Relaxed structures from a DFT study of C6H6 adsorbed on Co(0001)

They can include metastable forms and reference structures, such as a clean host or a free molecule. Learned potentials proposed many of the starting structures, and made any amorphous part.

A slab (C6Co64H6, net moment 102.7 μB), relaxed in rev-vdW-DF2 with the first 32 atoms held:
76
Lattice="9.913 0 0 -4.9565 8.5849 0 0 0 22.5" pbc="T T F"
Co 0 1.431 6
Co 2.478 1.431 6
Co 4.957 1.431 6
Co 7.435 1.431 6
Co -1.239 3.577 6
Co 1.239 3.577 6
Co 3.717 3.577 6
Co 6.196 3.577 6
Co -2.478 5.723 6
Co 0 5.723 6
Co 2.478 5.723 6
Co 4.957 5.723 6
Co -3.717 7.87 6
Co -1.239 7.87 6
Co 1.239 7.87 6
Co 3.717 7.87 6
Co 1.239 0.715 8.001
Co 3.717 0.715 8.001
Co 6.196 0.715 8.001
Co 8.674 0.715 8.001
Co 0 2.862 8.001
Co 2.478 2.862 8.001
Co 4.957 2.862 8.001
Co 7.435 2.862 8.001
Co -1.239 5.008 8.001
Co 1.239 5.008 8.001
Co 3.717 5.008 8.001
Co 6.196 5.008 8.001
Co -2.478 7.154 8.001
Co 0 7.154 8.001
Co 2.478 7.154 8.001
Co 4.957 7.154 8.001
Co 0.003 1.432 10.043
Co 2.479 1.426 10.028
Co 4.959 1.429 10.02
Co 7.441 1.427 10.025
Co -1.229 3.586 10.045
Co 1.237 3.585 10.044
Co 3.722 3.574 10.02
Co 6.199 3.576 10.02
Co -2.462 5.721 10.048
Co 2.47 5.721 10.044
Co 4.961 5.725 10.028
Co -3.711 7.865 10.044
Co -1.229 7.856 10.048
Co 1.236 7.856 10.045
Co 3.717 7.866 10.043
Co 0.002 5.722 10.066
Co 6.2 0.744 11.948
Co 7.412 2.844 11.948
Co 1.24 0.716 11.976
Co 3.714 0.746 11.952
Co 8.671 0.717 11.974
Co 0.001 2.85 12.001
Co 2.502 2.844 11.95
Co 4.957 2.861 11.965
Co 1.284 4.981 12.044
Co 3.744 4.996 11.951
Co 6.166 4.995 11.951
Co -2.488 7.159 12.004
Co 2.489 7.159 12.001
Co 4.956 7.153 11.976
Co -1.286 4.978 12.05
Co 0.003 7.209 12.051
C -0.027 4.305 13.991
C -1.269 6.451 13.971
C 1.21 6.457 13.992
C -1.28 5.011 14.06
C 1.225 5.016 14.059
C -0.03 7.184 14.061
H -2.196 6.983 14.243
H -0.023 3.24 14.273
H 2.132 6.989 14.274
H -2.167 4.502 14.447
H 2.109 4.508 14.45
H -0.037 8.206 14.448

A slab (C6Co64H6, net moment 102.7 μB), relaxed in rev-vdW-DF2 with the first 32 atoms held:
76
Lattice="9.913 0 0 -4.9565 8.5849 0 0 0 22.5" pbc="T T F"
Co 0 1.431 6
Co 2.478 1.431 6
Co 4.957 1.431 6
Co 7.435 1.431 6
Co -1.239 3.577 6
Co 1.239 3.577 6
Co 3.717 3.577 6
Co 6.196 3.577 6
Co -2.478 5.723 6
Co 0 5.723 6
Co 2.478 5.723 6
Co 4.957 5.723 6
Co -3.717 7.87 6
Co -1.239 7.87 6
Co 1.239 7.87 6
Co 3.717 7.87 6
Co 1.239 0.715 8.001
Co 3.717 0.715 8.001
Co 6.196 0.715 8.001
Co 8.674 0.715 8.001
Co 0 2.862 8.001
Co 2.478 2.862 8.001
Co 4.957 2.862 8.001
Co 7.435 2.862 8.001
Co -1.239 5.008 8.001
Co 1.239 5.008 8.001
Co 3.717 5.008 8.001
Co 6.196 5.008 8.001
Co -2.478 7.154 8.001
Co 0 7.154 8.001
Co 2.478 7.154 8.001
Co 4.957 7.154 8.001
Co 0.01 1.439 10.045
Co 2.476 1.438 10.044
Co 4.961 1.427 10.019
Co 7.438 1.429 10.02
Co -1.224 3.574 10.047
Co 3.709 3.574 10.045
Co 6.2 3.578 10.028
Co -2.472 5.718 10.044
Co 0.01 5.709 10.048
Co 2.475 5.709 10.046
Co 4.956 5.718 10.043
Co -3.714 7.87 10.043
Co -1.239 7.864 10.028
Co 1.242 7.866 10.02
Co 3.723 7.865 10.026
Co 1.241 3.575 10.066
Co 3.743 0.695 11.95
Co 8.651 0.696 11.948
Co 4.985 2.847 11.95
Co 2.482 7.18 11.949
Co 1.241 0.702 12.001
Co 6.198 0.713 11.964
Co -0.047 2.831 12.048
Co 2.526 2.831 12.045
Co 7.407 2.848 11.952
Co -1.249 5.012 12.002
Co 3.728 5.01 12.003
Co 6.196 5.005 11.976
Co -2.477 7.153 11.976
Co -0.003 7.183 11.952
Co 4.954 7.154 11.974
Co 1.24 5.059 12.05
C 1.233 2.144 13.986
C -0.005 4.294 13.979
C 2.475 4.292 13.985
C -0.019 2.854 14.059
C 2.486 2.852 14.058
C 1.236 5.024 14.062
H 1.233 1.079 14.267
H -0.928 4.827 14.255
H 3.399 4.823 14.265
H -0.905 2.345 14.448
H 3.371 2.341 14.444
H 1.235 6.045 14.451

A slab (C6Co64H6, net moment 102.7 μB), relaxed in rev-vdW-DF2 with the first 32 atoms held:
76
Lattice="9.913 0 0 -4.9565 8.5849 0 0 0 22.5" pbc="T T F"
Co 0 1.431 6
Co 2.478 1.431 6
Co 4.957 1.431 6
Co 7.435 1.431 6
Co -1.239 3.577 6
Co 1.239 3.577 6
Co 3.717 3.577 6
Co 6.196 3.577 6
Co -2.478 5.723 6
Co 0 5.723 6
Co 2.478 5.723 6
Co 4.957 5.723 6
Co -3.717 7.87 6
Co -1.239 7.87 6
Co 1.239 7.87 6
Co 3.717 7.87 6
Co 1.239 0.715 8.001
Co 3.717 0.715 8.001
Co 6.196 0.715 8.001
Co 8.674 0.715 8.001
Co 0 2.862 8.001
Co 2.478 2.862 8.001
Co 4.957 2.862 8.001
Co 7.435 2.862 8.001
Co -1.239 5.008 8.001
Co 1.239 5.008 8.001
Co 3.717 5.008 8.001
Co 6.196 5.008 8.001
Co -2.478 7.154 8.001
Co 0 7.154 8.001
Co 2.478 7.154 8.001
Co 4.957 7.154 8.001
Co 0.001 1.426 10.028
Co 2.482 1.428 10.02
Co 4.963 1.426 10.026
Co 7.438 1.432 10.043
Co -1.241 3.586 10.045
Co 1.244 3.574 10.019
Co 3.721 3.576 10.02
Co 6.206 3.586 10.044
Co -0.007 5.721 10.043
Co 2.484 5.725 10.028
Co 4.974 5.721 10.048
Co -3.707 7.857 10.047
Co -1.242 7.855 10.046
Co 1.24 7.866 10.043
Co 3.725 7.866 10.044
Co -2.475 5.721 10.066
Co 3.722 0.741 11.95
Co 4.934 2.842 11.948
Co 1.271 4.994 11.949
Co 1.236 0.747 11.951
Co 6.194 0.715 11.974
Co 8.675 0.716 11.976
Co 0.025 2.844 11.951
Co 7.435 2.849 12.001
Co 2.481 2.86 11.965
Co -1.188 4.983 12.045
Co 3.693 4.995 11.953
Co -2.478 7.208 12.05
Co 0.013 7.156 12.002
Co 2.48 7.152 11.976
Co 4.949 7.161 12.003
Co 6.152 4.976 12.05
C 7.391 4.295 13.988
C -1.234 6.417 13.987
C -3.713 6.471 13.98
C -1.253 4.978 14.058
C 6.155 5.031 14.062
C -2.458 7.175 14.061
H 7.37 3.231 14.27
H -0.3 6.929 14.268
H 5.287 7.023 14.255
H -0.381 4.447 14.446
H 5.258 4.542 14.449
H -2.437 8.195 14.45

A slab (C6Co64H6, net moment 102.7 μB), relaxed in rev-vdW-DF2 with the first 32 atoms held:
76
Lattice="9.913 0 0 -4.9565 8.5849 0 0 0 22.5" pbc="T T F"
Co 0 1.431 6
Co 2.478 1.431 6
Co 4.957 1.431 6
Co 7.435 1.431 6
Co -1.239 3.577 6
Co 1.239 3.577 6
Co 3.717 3.577 6
Co 6.196 3.577 6
Co -2.478 5.723 6
Co 0 5.723 6
Co 2.478 5.723 6
Co 4.957 5.723 6
Co -3.717 7.87 6
Co -1.239 7.87 6
Co 1.239 7.87 6
Co 3.717 7.87 6
Co 1.239 0.715 8.001
Co 3.717 0.715 8.001
Co 6.196 0.715 8.001
Co 8.674 0.715 8.001
Co 0 2.862 8.001
Co 2.478 2.862 8.001
Co 4.957 2.862 8.001
Co 7.435 2.862 8.001
Co -1.239 5.008 8.001
Co 1.239 5.008 8.001
Co 3.717 5.008 8.001
Co 6.196 5.008 8.001
Co -2.478 7.154 8.001
Co 0 7.154 8.001
Co 2.478 7.154 8.001
Co 4.957 7.154 8.001
Co 0.006 1.427 10.019
Co 2.482 1.43 10.02
Co 4.966 1.439 10.044
Co 7.433 1.439 10.045
Co -1.246 3.574 10.043
Co 1.246 3.579 10.028
Co 3.735 3.575 10.049
Co -2.481 5.709 10.046
Co 0.001 5.719 10.043
Co 2.486 5.719 10.044
Co 4.967 5.711 10.046
Co -3.713 7.867 10.02
Co -1.233 7.865 10.026
Co 1.243 7.871 10.042
Co 3.718 7.865 10.028
Co 6.199 3.575 10.066
Co 3.695 0.695 11.948
Co 0.034 2.847 11.948
Co 1.243 0.713 11.965
Co 6.197 0.703 12.002
Co 8.699 0.698 11.951
Co 2.456 2.849 11.953
Co 4.915 2.827 12.05
Co 7.488 2.837 12.044
Co -1.225 5.008 12.002
Co 1.242 5.006 11.976
Co 3.711 5.015 12.002
Co 6.194 5.06 12.05
Co -2.473 7.178 11.95
Co -0.001 7.154 11.974
Co 2.481 7.155 11.976
Co 4.954 7.186 11.951
C 6.152 2.146 13.988
C -2.46 4.26 13.985
C 4.974 4.329 13.98
C 7.425 2.822 14.057
C 4.921 2.889 14.062
C 6.233 5.025 14.061
H 6.125 1.082 14.269
H -1.523 4.767 14.266
H 4.065 4.887 14.257
H 8.296 2.285 14.443
H 4.021 2.406 14.451
H 6.262 6.046 14.45
